Relaxed point defects in ErVO4 (I41/a)

Each is one defect in a periodic cell, named by the atoms that it adds and removes. Nearby atoms may have rearranged, and its site needn't be the most stable one. Unless it was free, the lattice is the bulk crystal's, which may come from another functional.

One interstitial Zn atom (Er28O112V28Zn, charge +2), relaxed in r2SCAN:
169
Lattice="0 -4.9893 -11.0588 -2.4947 12.4734 -5.5294 12.4734 -2.4947 5.5294" pbc="T T T"
O -0.763 4.963 -14.316
O -1.77 7.51 -13.362
O 1.735 4.961 -13.348
Er -0.027 3.745 -12.47
V 2.484 6.243 -12.461
Er -0.011 -1.25 -12.441
O 3.783 0.472 -11.572
O -1.237 5.494 -11.562
O 1.211 6.987 -11.556
O 1.286 2.042 -11.491
O 3.737 5.474 -11.534
O 3.78 -1.968 -10.562
O 1.219 -0.497 -10.586
O -1.211 2.986 -10.593
O 8.833 2.984 -10.6
O 1.143 4.507 -10.598
O -1.23 7.997 -10.594
O 3.82 2.932 -10.526
O 6.156 4.562 -10.529
Er 5.024 0.993 -9.758
V 7.574 3.754 -9.753
Er 4.948 6.499 -9.753
Er 0.013 -3.731 -9.684
V 2.483 -1.244 -9.675
Er -0.014 1.237 -9.681
V 2.402 3.739 -9.748
Er -0.031 6.273 -9.686
Zn 4.992 3.745 -9.132
O 6.703 2.509 -8.865
O 3.275 4.984 -8.863
O 3.229 -4.956 -8.782
O 1.741 -2.52 -8.779
O 6.741 -2.523 -8.802
O 8.218 0.036 -8.806
O 3.227 0.05 -8.775
O 1.759 2.497 -8.777
O 8.217 4.99 -8.778
O 1.761 7.454 -8.805
O -1.748 10.017 -8.792
O 5.739 -4.965 -7.834
O 4.243 -2.517 -7.812
O 9.237 -2.52 -7.827
O 0.752 0.041 -7.818
O 5.744 0.024 -7.838
O 10.715 0.026 -7.825
O -0.728 2.472 -7.829
O 9.193 2.471 -7.845
O 0.788 5.013 -7.844
O -0.726 7.457 -7.817
O 4.232 7.473 -7.824
O 0.753 10.007 -7.834
O 4.306 2.524 -7.665
O 5.67 4.964 -7.663
Er 7.476 -3.71 -6.963
V 9.963 -6.236 -6.914
Er 2.478 -3.746 -6.925
V 9.986 -1.255 -6.918
V -0.004 -1.245 -6.929
V 4.984 -1.242 -6.914
Er 2.489 1.242 -6.883
Er 7.506 1.22 -6.909
V 9.962 3.737 -6.932
V 0.015 3.75 -6.929
Er 7.484 6.247 -6.881
Er 2.473 6.268 -6.904
V 0.009 8.741 -6.919
V 4.99 8.738 -6.898
V 4.989 3.743 -6.591
O 8.674 -5.461 -6.05
O 11.188 -7.027 -5.965
O 1.264 -1.985 -6.02
O 6.269 -1.971 -6.029
O 11.263 -1.995 -6.012
O 3.72 -0.476 -6.009
O 8.7 -0.52 -6.025
O 1.278 2.996 -6.014
O 8.699 4.49 -6.015
O 1.288 7.995 -6.018
O 6.257 7.966 -6.003
O -1.269 9.482 -6.026
O 3.708 9.486 -6.017
O 6.35 2.946 -5.902
O 3.63 4.541 -5.9
O 11.248 -4.496 -5.058
O 6.219 -4.42 -5.118
O 3.682 -2.975 -5.061
O 8.733 1.973 -5.055
O 3.785 2.068 -5.071
O 6.191 5.418 -5.068
O 1.258 5.503 -5.051
O -1.269 6.983 -5.056
O 1.265 10.49 -5.059
O -1.278 11.983 -5.064
O 8.698 -3.023 -5.034
O 1.297 0.517 -5.044
O 6.275 0.486 -5.049
O 3.709 7.003 -5.037
O 8.673 6.973 -5.044
V 4.952 -3.705 -4.159
Er 2.488 -1.233 -4.156
V -0.001 1.245 -4.152
V 9.975 6.248 -4.156
Er 7.484 8.733 -4.153
V -0.011 11.231 -4.156
V 9.989 -3.747 -4.141
Er 7.492 -1.244 -4.146
V 5.014 1.249 -4.144
V 10 1.238 -4.143
Er 2.445 3.749 -4.113
Er 7.539 3.733 -4.112
V -0.006 6.238 -4.137
V 4.965 6.23 -4.134
Er 2.484 8.745 -4.15
O 5.725 -2.451 -3.262
O 4.234 -0.006 -3.255
O 10.745 2.527 -3.252
O 5.747 7.496 -3.25
O 4.241 9.948 -3.251
O 9.243 -5.042 -3.245
O 10.732 -2.472 -3.246
O 9.247 -0.04 -3.248
O 0.725 2.519 -3.237
O 5.767 2.509 -3.227
O -0.753 4.954 -3.247
O 4.21 4.97 -3.222
O 9.257 4.973 -3.237
O 0.744 7.515 -3.235
O 11.717 -5.026 -2.289
O 8.234 -2.479 -2.282
O 1.751 -0.028 -2.29
O 6.742 -0.04 -2.296
O 3.228 2.524 -2.289
O 8.254 2.524 -2.274
O 1.714 4.984 -2.274
O 6.733 4.973 -2.307
O 3.249 7.518 -2.276
O 8.239 7.522 -2.285
O 6.73 9.944 -2.278
Er 4.986 -1.235 -1.389
Er 9.985 -1.243 -1.383
V 2.484 1.249 -1.385
V 7.493 1.235 -1.395
Er 4.999 3.702 -1.424
Er 10.001 3.742 -1.388
V 2.502 6.238 -1.385
V 7.491 6.238 -1.402
Er 4.987 8.734 -1.428
Er 10.003 8.736 -1.409
O 11.203 -2.999 -0.484
O 3.767 0.519 -0.486
O 8.763 0.492 -0.486
O 1.207 1.995 -0.482
O 6.215 1.964 -0.491
O 11.216 1.992 -0.497
O 8.761 5.491 -0.495
O 6.236 7.008 -0.476
O 6.254 4.431 0.403
O 8.756 -2.004 0.473
O 6.202 -0.509 0.474
O 11.2 -0.508 0.472
O 8.801 2.983 0.48
V 7.483 -1.247 1.371
Er 4.985 1.235 1.372
Er 9.994 1.228 1.37
V 7.523 3.717 1.36
Er 10.004 6.21 1.368
O 11.727 -2.519 2.283
O 8.236 0.028 2.266
O 10.729 0.008 3.249

One interstitial Cl atom (ClEr10O40V10, charge -1), relaxed in r2SCAN:
61
Lattice="7.484 2.4947 -5.5294 -2.4947 7.484 -5.5294 7.484 2.4947 5.5294" pbc="T T T"
O 5.828 9.82 -7.995
O 4.287 7.327 -7.68
Er 7.382 6.164 -6.962
V 4.923 8.738 -6.904
O 8.638 9.417 -6.173
O 1.301 7.986 -6.068
O 6.24 7.954 -6.049
O 3.654 9.411 -5.922
O 6.164 5.422 -5.107
O 1.197 5.505 -5.066
O -1.193 6.979 -5.138
O 8.595 6.98 -5.091
O 3.642 6.937 -4.997
O 11.437 10.664 -4.966
O 5.034 2.974 -4.794
Er 7.321 3.61 -4.268
V 4.957 6.227 -4.153
V 9.884 6.196 -4.231
Er 7.5 8.757 -4.227
Er 2.468 3.882 -4.147
V -0.056 6.209 -4.123
Er 2.474 8.713 -4.131
V 10.184 11.322 -3.99
O -0.802 4.854 -3.327
O 9.139 4.924 -3.321
O 10.623 7.407 -3.281
O 0.786 7.502 -3.289
O 5.766 7.503 -3.326
O 9.451 9.811 -3.339
O 4.199 5.033 -3.144
O 5.959 2.247 -2.743
O 6.792 9.994 -2.359
O 3.26 2.569 -2.26
O 1.665 4.915 -2.338
O 6.71 4.867 -2.33
O 3.272 7.517 -2.274
O 8.151 7.532 -2.327
O 13.067 7.46 -2.238
O 11.746 4.889 -2.097
Er 9.801 3.688 -1.609
V 2.457 6.214 -1.472
V 7.413 6.213 -1.468
Er 5.064 8.722 -1.471
V 2.507 1.27 -1.383
Er 9.934 8.678 -1.412
Er 4.956 3.741 -1.326
V 12.49 6.162 -1.195
O 14.157 5.593 -0.849
O 1.273 2.044 -0.461
O 8.676 5.518 -0.549
O 6.129 6.896 -0.544
O 11.042 6.976 -0.502
O 3.639 5.506 -0.433
O 8.396 2.928 0.172
O 3.741 2.956 0.487
O 6.026 4.488 0.523
Cl 10.528 3.948 0.834
V 7.356 3.707 1.305
Er 4.875 6.206 1.423
O 6.729 2.379 2.197
O 8.16 4.95 2.209

One interstitial Cl atom (ClEr10O40V10, charge +1), loosely relaxed in r2SCAN:
61
Lattice="7.484 2.4947 -5.5294 -2.4947 7.484 -5.5294 7.484 2.4947 5.5294" pbc="T T T"
Cl 5.72 9.42 -7.856
O 4.204 7.159 -7.639
Er 7.567 6.219 -6.966
V 4.649 7.999 -6.24
O 1.326 7.938 -6.009
O 8.723 9.499 -6.035
O 6.304 7.825 -5.856
O 3.703 9.4 -5.936
O 6.254 5.446 -5.056
O -1.202 7.038 -5.124
O 8.718 7.01 -5.102
O 1.309 5.464 -5.046
O 3.816 6.991 -4.993
O 11.315 10.488 -5.01
Er 7.499 3.813 -4.228
V 0.032 6.249 -4.202
V 10.003 6.233 -4.242
Er 7.548 8.798 -4.171
V 10 11.239 -4.173
Er 2.519 3.72 -4.15
Er 2.451 8.757 -4.09
V 5.194 6.15 -3.918
O 5.727 2.561 -3.307
O -0.759 4.972 -3.278
O 9.261 4.992 -3.315
O 0.747 7.528 -3.279
O 10.707 7.475 -3.276
O 5.726 7.647 -3.251
O 4.186 4.949 -3.222
O 9.295 9.963 -3.245
O 6.492 5.321 -2.502
O 3.283 2.504 -2.286
O 1.753 4.971 -2.311
O 11.738 4.965 -2.286
O 3.264 7.511 -2.276
O 13.261 7.49 -2.312
O 8.153 7.552 -2.317
O 6.78 9.989 -2.298
O 7.737 3.461 -1.951
V 2.551 1.243 -1.368
Er 5.098 3.69 -1.405
Er 9.999 3.823 -1.363
V 2.515 6.228 -1.386
V 12.487 6.249 -1.397
V 7.434 6.303 -1.387
Er 9.857 8.579 -1.41
Er 4.996 8.783 -1.383
O 8.755 5.564 -0.552
O 1.254 2.028 -0.502
O 3.798 5.477 -0.495
O 13.757 5.495 -0.493
O 11.211 6.988 -0.499
O 6.22 7.054 -0.443
O 3.829 2.988 0.427
O 6.27 4.516 0.397
O 8.808 3.007 0.49
O 11.194 4.492 0.461
V 7.512 3.746 1.352
Er 4.989 6.187 1.367
O 8.249 5.04 2.234
O 6.746 2.499 2.27

One interstitial Cl atom (ClEr10O40V10, charge +3), loosely relaxed in r2SCAN:
61
Lattice="7.484 2.4947 -5.5294 -2.4947 7.484 -5.5294 7.484 2.4947 5.5294" pbc="T T T"
Cl 4.963 9.222 -8.267
O 4.115 7.125 -7.605
Er 7.543 6.324 -7.012
V 4.582 8.006 -6.195
O 1.335 7.904 -5.993
O 6.269 8.056 -6.039
O 8.734 9.54 -5.987
O 3.702 9.442 -5.906
O 6.237 5.594 -5.104
O 8.655 7.02 -5.085
O -1.201 7.119 -5.084
O 1.294 5.432 -5.025
O 3.834 7.007 -4.926
O 11.257 10.519 -4.91
Er 7.66 4.053 -4.395
V 10.009 6.298 -4.261
V 0.062 6.311 -4.207
Er 7.447 8.759 -4.188
Er 2.497 3.725 -4.141
V 9.886 11.135 -4.107
Er 2.457 8.79 -4.046
V 5.186 6.112 -3.874
O 9.33 5.069 -3.287
O 10.731 7.484 -3.269
O 9.214 9.834 -3.275
O 4.225 4.853 -3.196
O -0.814 5.157 -3.221
O 0.747 7.535 -3.219
O 5.722 7.584 -3.196
O 5.925 2.379 -3.03
O 6.573 5.155 -2.502
O 3.444 2.372 -2.412
O 8.197 3.04 -2.421
O 1.782 4.985 -2.303
O 8.121 7.504 -2.331
O 13.275 7.522 -2.296
O 6.786 9.977 -2.277
O 11.81 4.974 -2.233
O 3.28 7.511 -2.229
V 2.606 1.222 -1.4
Er 10.075 3.835 -1.362
V 2.497 6.252 -1.358
V 7.409 6.262 -1.396
V 12.526 6.282 -1.356
Er 9.82 8.49 -1.395
Er 4.975 3.762 -1.302
Er 5.001 8.806 -1.343
O 1.348 2.139 -0.602
O 8.733 5.524 -0.581
O 11.221 6.981 -0.467
O 3.75 5.496 -0.418
O 13.8 5.558 -0.423
O 6.19 7.033 -0.445
O 3.811 2.975 0.424
O 6.256 4.514 0.411
O 8.817 3.075 0.479
O 11.263 4.52 0.482
V 7.52 3.77 1.363
Er 5.012 6.168 1.39
O 8.233 5.095 2.232
O 6.795 2.496 2.283

One interstitial Cl atom (ClEr10O40V10, atomic moments summing to 0.9 μB), loosely relaxed in r2SCAN:
61
Lattice="7.484 2.4947 -5.5294 -2.4947 7.484 -5.5294 7.484 2.4947 5.5294" pbc="T T T"
O 1.901 8.374 -8.075
O 5.703 9.946 -7.878
O 4.283 7.41 -7.818
Er 7.524 6.179 -6.978
V 4.98 8.705 -6.933
O 8.594 9.351 -6.213
O 6.244 7.878 -6.066
O 3.684 9.462 -6.069
O 1.142 7.899 -5.851
O 1.275 5.394 -5.11
O -1.265 6.978 -5.077
O 3.677 6.985 -5.074
O 6.228 10.389 -5.142
O 6.277 5.493 -5.037
O 8.702 6.847 -5.021
O 11.424 10.729 -4.995
Er 7.263 8.556 -4.251
Er 2.493 3.712 -4.171
Er 7.539 3.769 -4.223
V 10.019 6.104 -4.154
V 0.011 6.209 -4.214
V 4.958 6.205 -4.189
Er 2.49 8.712 -4.149
V 10.082 11.444 -4.147
Cl 9.677 9.166 -3.899
O 5.704 2.866 -3.372
O 9.299 4.793 -3.303
O -0.738 4.932 -3.315
O 0.778 7.419 -3.257
O 5.65 7.485 -3.254
O 4.186 5.032 -3.213
O 10.854 7.143 -3.063
O 1.726 4.896 -2.378
O 6.861 9.908 -2.381
O 6.785 4.99 -2.305
O 8.208 7.458 -2.289
O 13.257 7.537 -2.339
O 3.243 7.554 -2.276
O 3.162 2.723 -2.174
O 11.761 4.837 -2.245
V 2.462 6.21 -1.514
V 12.442 6.247 -1.488
V 2.577 1.221 -1.438
Er 9.972 3.673 -1.42
Er 4.991 3.807 -1.383
Er 5.011 8.773 -1.407
V 7.49 6.221 -1.344
Er 9.977 8.686 -1.297
O 1.21 1.901 -0.597
O 13.734 5.557 -0.58
O 8.795 5.424 -0.5
O 3.699 5.523 -0.492
O 6.166 6.98 -0.497
O 11.257 6.97 -0.438
O 3.826 2.95 0.447
O 6.203 4.507 0.442
O 11.181 4.407 0.502
V 7.49 3.724 1.3
Er 4.99 6.253 1.356
O 6.758 2.474 2.236
O 8.259 4.962 2.209

One interstitial Cl atom (ClEr10O40V10, charge +2, atomic moments summing to 0.9 μB), loosely relaxed in r2SCAN:
61
Lattice="7.484 2.4947 -5.5294 -2.4947 7.484 -5.5294 7.484 2.4947 5.5294" pbc="T T T"
Cl 5.41 9.238 -8.096
O 4.244 7.106 -7.591
Er 7.555 6.243 -6.966
V 4.657 8.003 -6.195
O 1.331 7.939 -5.982
O 3.711 9.41 -5.952
O 8.759 9.544 -5.99
O 6.337 7.959 -5.912
O 6.221 5.503 -5.09
O 8.699 7.029 -5.106
O -1.167 7.056 -5.133
O 1.336 5.48 -5.031
O 11.359 10.498 -4.96
O 3.841 7.013 -4.945
Er 7.513 3.899 -4.293
V 0.057 6.268 -4.212
V 9.988 6.263 -4.24
Er 7.549 8.818 -4.16
V 10.009 11.238 -4.169
Er 2.502 3.716 -4.14
Er 2.443 8.77 -4.078
V 5.188 6.127 -3.883
O 5.717 2.567 -3.263
O -0.773 4.973 -3.304
O 9.252 5.047 -3.289
O 10.705 7.498 -3.283
O 4.166 4.934 -3.195
O 0.662 7.528 -3.205
O 5.758 7.595 -3.209
O 9.306 9.984 -3.23
O 6.529 5.197 -2.511
O 3.254 2.499 -2.278
O 1.723 5.003 -2.312
O 11.763 4.984 -2.289
O 3.249 7.519 -2.267
O 8.168 7.547 -2.326
O 13.271 7.472 -2.315
O 6.783 9.993 -2.285
O 8.009 3.259 -2.116
Er 4.998 3.7 -1.374
V 2.502 6.239 -1.377
V 7.434 6.28 -1.432
V 12.494 6.261 -1.377
Er 9.86 8.58 -1.413
Er 4.998 8.777 -1.374
V 2.548 1.238 -1.347
Er 10.082 3.858 -1.333
O 8.722 5.54 -0.569
O 1.24 2.051 -0.512
O 3.779 5.477 -0.487
O 13.765 5.494 -0.474
O 6.232 7.021 -0.466
O 11.201 6.994 -0.493
O 3.801 2.978 0.438
O 6.253 4.476 0.391
O 8.825 3.052 0.497
O 11.224 4.53 0.477
V 7.509 3.747 1.358
Er 4.987 6.139 1.351
O 8.216 5.075 2.227
O 6.773 2.461 2.256

One interstitial C atom (CEr10O40V10, charge +2, atomic moments summing to 1.9 μB), loosely relaxed in r2SCAN:
61
Lattice="7.484 2.4947 -5.5294 -2.4947 7.484 -5.5294 7.484 2.4947 5.5294" pbc="T T T"
O 4.268 7.439 -7.789
O 5.723 9.912 -7.804
Er 7.485 6.204 -6.908
V 5.011 8.681 -6.849
O 6.33 7.95 -5.98
O 3.727 9.493 -5.991
O 8.613 9.542 -5.972
O 1.275 7.989 -5.94
O 1.297 5.509 -5.064
O 3.784 6.988 -5.055
O 6.284 5.492 -5.012
O -1.215 7.029 -5.012
O 9.067 7.102 -5.046
C 10.204 7.697 -4.983
O 11.312 10.558 -5.022
V 0.051 6.265 -4.152
Er 2.625 8.715 -4.158
V 9.96 11.238 -4.174
Er 2.479 3.735 -4.147
Er 7.388 3.674 -4.132
V 5.033 6.257 -4.095
Er 7.458 8.819 -4.119
O 10.744 7.764 -3.769
V 10.27 5.806 -3.67
O 5.666 2.526 -3.22
O 9.094 4.685 -3.179
O -0.687 5.015 -3.236
O 4.216 5.003 -3.213
O 5.808 7.548 -3.224
O 9.238 9.977 -3.24
O 0.916 7.413 -3.097
O 11.516 5.104 -2.399
O 8.433 7.391 -2.372
O 1.683 4.856 -2.326
O 6.695 4.961 -2.275
O 13.133 7.583 -2.294
O 3.344 7.68 -2.301
O 6.767 9.971 -2.253
O 3.193 2.527 -2.233
V 2.154 6.455 -1.815
Er 4.992 3.697 -1.398
V 7.504 6.24 -1.432
V 12.449 6.303 -1.4
Er 5.002 8.791 -1.403
Er 9.949 8.839 -1.36
V 2.476 1.265 -1.309
Er 9.874 3.677 -1.264
O 11.139 7.026 -0.57
O 8.694 5.479 -0.45
O 13.67 5.518 -0.499
O 6.267 7.069 -0.537
O 1.175 2.015 -0.449
O 3.445 5.582 -0.432
O 3.808 2.931 0.537
O 8.672 2.982 0.515
O 11.183 4.534 0.471
O 6.097 4.56 0.459
Er 5.174 6.449 1.347
V 7.392 3.806 1.351
O 6.66 2.596 2.338
O 8.153 5.043 2.261

One interstitial C atom (CEr10O40V10, charge +1, atomic moments summing to 1 μB), loosely relaxed in r2SCAN:
61
Lattice="7.484 2.4947 -5.5294 -2.4947 7.484 -5.5294 7.484 2.4947 5.5294" pbc="T T T"
C 4.763 9.624 -7.858
O 4.083 7.198 -7.751
Er 7.526 6.284 -6.998
V 4.666 8.225 -6.46
O 6.319 8.005 -6.078
O 1.259 7.927 -6.01
O 8.702 9.481 -6.029
O 6.262 5.571 -5.1
O 8.663 6.985 -5.069
O 3.76 7.054 -5.081
O 1.275 5.456 -5.024
O -1.28 7.053 -5.04
O 11.243 10.506 -4.945
Er 7.63 3.997 -4.332
Er 2.524 3.714 -4.151
V -0.01 6.256 -4.169
V 10.003 6.28 -4.218
Er 7.449 8.712 -4.184
V 5.008 6.216 -4.1
Er 2.447 8.778 -4.108
V 9.962 11.167 -4.013
O 9.34 5.013 -3.278
O 5.698 7.544 -3.261
O 9.169 9.829 -3.283
O 4.271 4.911 -3.245
O -0.787 5.02 -3.249
O 0.725 7.497 -3.218
O 10.724 7.475 -3.237
O 6.22 2.471 -3.117
O 3.541 2.385 -2.409
O 8.23 2.925 -2.398
O 1.81 4.926 -2.29
O 6.708 5.052 -2.336
O 3.257 7.497 -2.275
O 8.15 7.478 -2.306
O 13.27 7.502 -2.303
O 6.748 9.937 -2.284
O 11.795 4.958 -2.233
V 2.588 1.224 -1.467
V 2.49 6.238 -1.379
V 12.523 6.263 -1.361
Er 9.864 8.569 -1.39
Er 4.995 3.813 -1.299
Er 10.067 3.795 -1.339
V 7.451 6.239 -1.339
Er 4.982 8.76 -1.345
O 1.364 2.09 -0.592
O 8.801 5.506 -0.517
O 13.812 5.549 -0.453
O 6.176 7.027 -0.455
O 11.237 6.995 -0.459
O 6.064 2.046 -0.371
O 3.752 5.513 -0.429
O 3.803 3.017 0.445
O 8.773 3.01 0.467
O 11.287 4.504 0.529
O 6.271 4.563 0.469
V 7.508 3.746 1.379
Er 4.977 6.242 1.422
O 6.759 2.484 2.29
O 8.309 5.008 2.279

One interstitial C atom (CEr10O40V10, charge +3, atomic moments summing to 0.9 μB), loosely relaxed in r2SCAN:
61
Lattice="7.484 2.4947 -5.5294 -2.4947 7.484 -5.5294 7.484 2.4947 5.5294" pbc="T T T"
O 4.283 7.43 -7.789
O 5.739 9.887 -7.805
Er 7.482 6.164 -6.89
V 5.021 8.666 -6.841
O 6.349 7.936 -5.972
O 3.73 9.485 -5.994
O 8.639 9.505 -6.024
O 1.274 7.978 -5.94
O 1.303 5.495 -5.064
O 3.783 6.978 -5.056
O 9.067 7.096 -5.059
O 6.3 5.482 -5.012
O -1.218 6.99 -5.007
C 10.212 7.68 -4.995
O 11.302 10.541 -5.027
Er 2.506 3.701 -4.16
V 0.052 6.231 -4.162
Er 2.622 8.723 -4.191
V 9.967 11.224 -4.161
Er 7.386 3.662 -4.125
V 5.031 6.232 -4.107
Er 7.419 8.764 -4.071
O 10.755 7.755 -3.79
V 10.265 5.8 -3.665
O 9.23 9.939 -3.267
O 5.664 2.512 -3.211
O 9.093 4.66 -3.187
O -0.656 4.988 -3.23
O 4.234 4.968 -3.237
O 5.786 7.514 -3.195
O 0.942 7.396 -3.078
O 11.51 5.076 -2.399
O 8.451 7.355 -2.384
O 1.715 4.921 -2.336
O 6.706 4.932 -2.259
O 3.331 7.576 -2.3
O 13.142 7.569 -2.289
O 3.185 2.528 -2.232
O 6.767 9.938 -2.237
V 2.084 6.501 -1.814
Er 4.994 3.688 -1.394
V 7.5 6.223 -1.435
V 12.456 6.278 -1.403
Er 5.011 8.779 -1.384
Er 9.96 8.83 -1.366
V 2.477 1.255 -1.313
Er 9.816 3.713 -1.276
O 11.148 7.003 -0.571
O 13.67 5.496 -0.494
O 3.429 5.589 -0.455
O 6.277 7.056 -0.532
O 1.173 1.979 -0.447
O 8.697 5.472 -0.442
O 3.8 2.924 0.538
O 8.682 2.959 0.521
O 6.111 4.537 0.476
O 11.181 4.482 0.458
Er 5.183 6.433 1.348
V 7.404 3.783 1.368
O 6.663 2.559 2.35
O 8.166 5.029 2.27

One interstitial C atom (CEr28O112V28, charge +4), loosely relaxed in r2SCAN:
169
Lattice="0 -4.9893 -11.0588 -2.4947 12.4734 -5.5294 12.4734 -2.4947 5.5294" pbc="T T T"
O -0.647 5.019 -14.236
O 1.812 4.908 -13.302
O -1.745 7.506 -13.313
Er 0.058 3.771 -12.42
Er 4.904 3.864 -12.414
V 2.472 6.228 -12.398
O 3.834 0.479 -11.55
O 1.254 2 -11.545
O -1.26 5.428 -11.491
O 3.747 5.509 -11.463
O 1.171 6.969 -11.539
O 3.836 -1.983 -10.558
O 1.301 -0.497 -10.572
O 3.763 2.995 -10.578
O 8.773 3.008 -10.587
O 6.209 4.483 -10.564
O -1.264 7.974 -10.589
O 1.168 4.467 -10.545
Er 0.009 -3.73 -9.662
V 2.553 -1.245 -9.652
Er 0.049 1.214 -9.668
Er 4.936 1.301 -9.655
V 2.482 3.74 -9.669
V 7.501 3.758 -9.679
Er -0.015 6.249 -9.687
Er 4.999 6.226 -9.611
O 8.275 0.291 -9.386
V 7.876 -1.608 -8.958
O 3.25 -4.934 -8.752
O 6.702 -2.771 -8.779
O 1.797 -2.525 -8.78
O 1.794 2.44 -8.771
O 6.729 2.462 -8.799
O 8.227 5.039 -8.779
O 1.73 7.456 -8.757
O -1.72 10.01 -8.798
O 3.362 0.004 -8.729
O 3.24 4.98 -8.742
O 6.134 -0.222 -7.932
O -0.743 2.485 -7.888
O 5.731 -5.022 -7.795
O 4.302 -2.552 -7.798
O 0.797 0.017 -7.846
O 10.639 0.1 -7.821
O 4.302 2.408 -7.778
O 9.234 2.489 -7.81
O 0.733 5.012 -7.823
O 5.741 5.016 -7.789
O -0.758 7.43 -7.832
O 4.24 7.435 -7.782
O 0.77 10 -7.83
O 8.991 -2.192 -7.746
V 0.009 8.725 -6.96
V 9.982 -6.234 -6.902
Er 2.49 -3.728 -6.892
V 5.078 -1.285 -6.941
V 0.031 -1.24 -6.927
Er 2.519 1.233 -6.908
Er 7.405 1.411 -6.872
V -0.012 3.735 -6.937
V 4.96 3.763 -6.901
V 9.977 3.754 -6.875
Er 2.463 6.241 -6.918
Er 7.494 6.271 -6.907
V 4.992 8.736 -6.915
Er 7.46 -3.88 -6.785
V 10.088 -0.963 -6.637
O 3.834 -0.483 -6.064
O -1.272 9.502 -6.073
O 11.264 -6.965 -6.018
O 6.282 -2.067 -5.983
O 1.303 -1.978 -6.019
O 11.285 -2.039 -6.027
O 8.613 -0.361 -5.987
O 1.252 2.981 -6.032
O 6.233 3.052 -5.962
O 3.671 4.497 -6.025
O 8.672 4.489 -6.006
O 1.246 7.997 -6.008
O 6.26 8.015 -5.978
O 3.714 9.46 -6.008
O 8.715 -5.526 -5.948
O 11.085 0.311 -5.231
O 8.747 -2.947 -5.077
O 1.327 0.491 -5.059
O 6.239 0.514 -5.091
O 1.216 5.502 -5.052
O -1.383 7.024 -5.052
O 6.26 -4.522 -5.002
O 11.278 -4.475 -5.023
O 3.717 -3.008 -5.043
O 3.697 2.003 -5.043
O 8.656 2.031 -5.013
O 6.208 5.508 -5.048
O 3.735 6.98 -5.021
O 8.684 6.994 -5.04
O 1.313 10.503 -5.032
O -1.279 11.949 -5.025
Er 2.523 -1.256 -4.161
V 0.033 1.239 -4.197
V 4.974 1.246 -4.158
V 9.944 1.244 -4.197
Er 2.434 3.724 -4.176
V -0.075 6.248 -4.173
Er 7.526 8.811 -4.207
V 4.979 -3.745 -4.123
V 9.993 -3.724 -4.142
Er 7.44 -1.242 -4.135
Er 7.477 3.75 -4.126
V 4.94 6.179 -4.128
V 9.963 6.247 -4.137
Er 2.482 8.732 -4.145
V 0.046 11.272 -4.149
O 10.745 -2.442 -3.253
O 4.254 -0.04 -3.259
O 9.205 0.013 -3.266
O 0.706 2.531 -3.269
O 10.726 2.464 -3.274
O 4.189 4.89 -3.303
O 0.671 7.517 -3.26
O 4.275 9.911 -3.275
O 9.233 -4.978 -3.222
O 5.737 -2.474 -3.23
O 5.742 2.496 -3.236
O -0.825 4.989 -3.246
O 9.207 4.981 -3.208
O 5.895 7.411 -3.119
O 6.602 4.947 -2.372
O 11.754 -5.014 -2.281
O 8.227 -2.454 -2.291
O 1.751 -0.034 -2.306
O 6.743 -0.007 -2.279
O 3.214 2.512 -2.303
O 1.753 4.961 -2.275
O 3.293 7.455 -2.323
O 8.314 7.558 -2.329
O 6.746 9.953 -2.277
O 8.225 2.593 -2.219
V 7.022 6.537 -1.875
Er 5.013 -1.251 -1.387
Er 9.977 -1.237 -1.428
V 2.482 1.234 -1.396
V 7.47 1.274 -1.367
Er 0.021 3.726 -1.38
Er 4.94 3.65 -1.414
Er 10.019 3.726 -1.431
V 2.526 6.213 -1.374
Er 9.999 8.771 -1.407
O 11.229 -2.974 -0.504
O 3.756 0.488 -0.488
O 8.768 0.548 -0.487
O 1.22 1.976 -0.483
O 6.201 2.025 -0.459
O 11.176 2.005 -0.505
O 8.397 5.503 -0.529
O 6.142 7.065 -0.536
O 11.226 -0.516 0.413
O 8.789 -1.934 0.473
O 6.242 -0.496 0.482
O 6.533 4.655 0.463
C 7.7 5.165 0.481
O 8.736 2.927 0.723
Er 10.076 1.116 1.348
Er 4.947 1.186 1.349
V 7.505 -1.237 1.397
Er 10.196 6.474 1.356
O 11.736 -2.482 2.263
O 8.256 0.026 2.327
O 10.698 0.085 3.286
